Relaxed structures: P4/mmm MnPt(110) on F-43m GaAs(110)

3 cells of MnPt(110) on 2 of GaAs(110), with [1-10] along [1-10]; the film is strained by +3.2% and +0.0% in the plane and −1.8% along its normal. The learned potential PET-MAD placed the film on the substrate, for up to three pairs of terminations. DFT then relaxed up to 6 Å on each side of the interface, with the rest of the substrate held and the rest of the film rigid, and the same atoms of each slab alone.

The interface (24 As, 24 Ga, 18 Mn and 18 Pt atoms), relaxed in r2SCAN+rVV10:
84
Lattice="3.9949 0 0 0 11.2994 0 0 0 48" pbc="T T F"
As 3.987 1.229 7.043
As 3.987 6.878 7.043
Ga 1.99 2.421 7.712
Ga 1.99 8.071 7.712
Ga 3.994 0.015 9.197
Ga 3.994 5.665 9.197
As 1.995 4.246 9.296
As 1.995 9.896 9.296
As 3.994 1.387 11.262
Ga 1.997 2.811 11.294
As 3.994 7.037 11.262
Ga 1.997 8.46 11.294
Ga 0 0 13.276
As 1.998 4.237 13.276
Ga 0 5.65 13.276
As 1.998 9.887 13.276
As 0 1.412 15.273
Ga 1.998 2.825 15.273
As 0 7.062 15.273
Ga 1.998 8.475 15.273
Ga 0 0 17.271
As 1.998 4.237 17.271
Ga 0 5.65 17.271
As 1.998 9.887 17.271
As 0 1.412 19.268
Ga 1.998 2.825 19.268
As 0 7.062 19.268
Ga 1.998 8.475 19.268
Ga 0 0 21.266
As 1.998 4.237 21.266
Ga 0 5.65 21.266
As 1.998 9.887 21.266
As 0 1.412 23.263
Ga 1.998 2.825 23.263
As 0 7.062 23.263
Ga 1.998 8.475 23.263
As 1.985 4.273 25.237
Ga 0.049 11.277 25.241
Ga 3.991 5.67 25.262
As 2.057 9.874 25.263
As 3.974 1.409 27.211
Ga 2.01 2.841 27.185
As 0.14 7.043 27.279
Ga 2.105 8.489 27.287
As 1.435 9.891 29.244
Ga 3.265 0.389 29.331
As 2.656 3.968 29.339
Ga 0.659 5.798 29.332
Pt 2.889 6.01 31.141
Mn 0.941 7.907 31.099
Pt 2.951 2.134 31.156
Pt 2.979 9.739 31.248
Mn 1 0.359 31.293
Mn 0.89 3.97 31.254
Mn 2.936 4.085 33.144
Pt 0.924 5.974 33.123
Mn 2.944 7.836 33.115
Mn 2.963 0.326 33.174
Pt 0.949 2.205 33.206
Pt 0.94 9.712 33.182
Mn 0.947 0.31 35.139
Pt 2.94 2.207 35.137
Mn 0.941 4.1 35.124
Pt 2.931 5.968 35.099
Mn 0.942 7.838 35.126
Pt 2.938 9.721 35.116
Mn 2.936 0.317 37.084
Pt 0.938 2.2 37.084
Mn 2.936 4.083 37.084
Pt 0.938 5.966 37.084
Mn 2.936 7.849 37.084
Pt 0.938 9.733 37.084
Mn 0.938 0.317 39.047
Pt 2.936 2.2 39.047
Mn 0.938 4.083 39.047
Pt 2.936 5.966 39.047
Mn 0.938 7.849 39.047
Pt 2.936 9.733 39.047
Mn 2.936 0.317 41.01
Pt 0.938 2.2 41.01
Mn 2.936 4.083 41.01
Pt 0.938 5.966 41.01
Mn 2.936 7.849 41.01
Pt 0.938 9.733 41.01

The strained slab of P4/mmm MnPt(110) alone (18 Mn and 18 Pt atoms), relaxed in r2SCAN+rVV10:
36
Lattice="3.9949 0 0 0 11.2994 0 0 0 23.04" pbc="T T F"
Mn 0.979 0.32 6.553
Mn 0.979 4.086 6.553
Mn 0.979 7.853 6.553
Pt 2.976 2.203 6.707
Pt 2.976 5.97 6.707
Pt 2.976 9.736 6.707
Mn 2.975 0.32 8.566
Pt 0.978 2.203 8.574
Mn 2.975 4.086 8.566
Pt 0.978 5.97 8.574
Mn 2.975 7.853 8.566
Pt 0.978 9.736 8.574
Mn 0.978 0.32 10.537
Pt 2.975 2.203 10.534
Mn 0.978 4.086 10.537
Pt 2.975 5.969 10.534
Mn 0.978 7.853 10.537
Pt 2.975 9.736 10.534
Mn 2.976 0.32 12.501
Pt 0.978 2.203 12.501
Mn 2.976 4.086 12.501
Pt 0.978 5.969 12.501
Mn 2.976 7.853 12.501
Pt 0.978 9.736 12.501
Mn 0.978 0.32 14.464
Pt 2.976 2.203 14.464
Mn 0.978 4.086 14.464
Pt 2.976 5.969 14.464
Mn 0.978 7.853 14.464
Pt 2.976 9.736 14.464
Mn 2.976 0.32 16.427
Pt 0.978 2.203 16.427
Mn 2.976 4.086 16.427
Pt 0.978 5.969 16.427
Mn 2.976 7.853 16.427
Pt 0.978 9.736 16.427
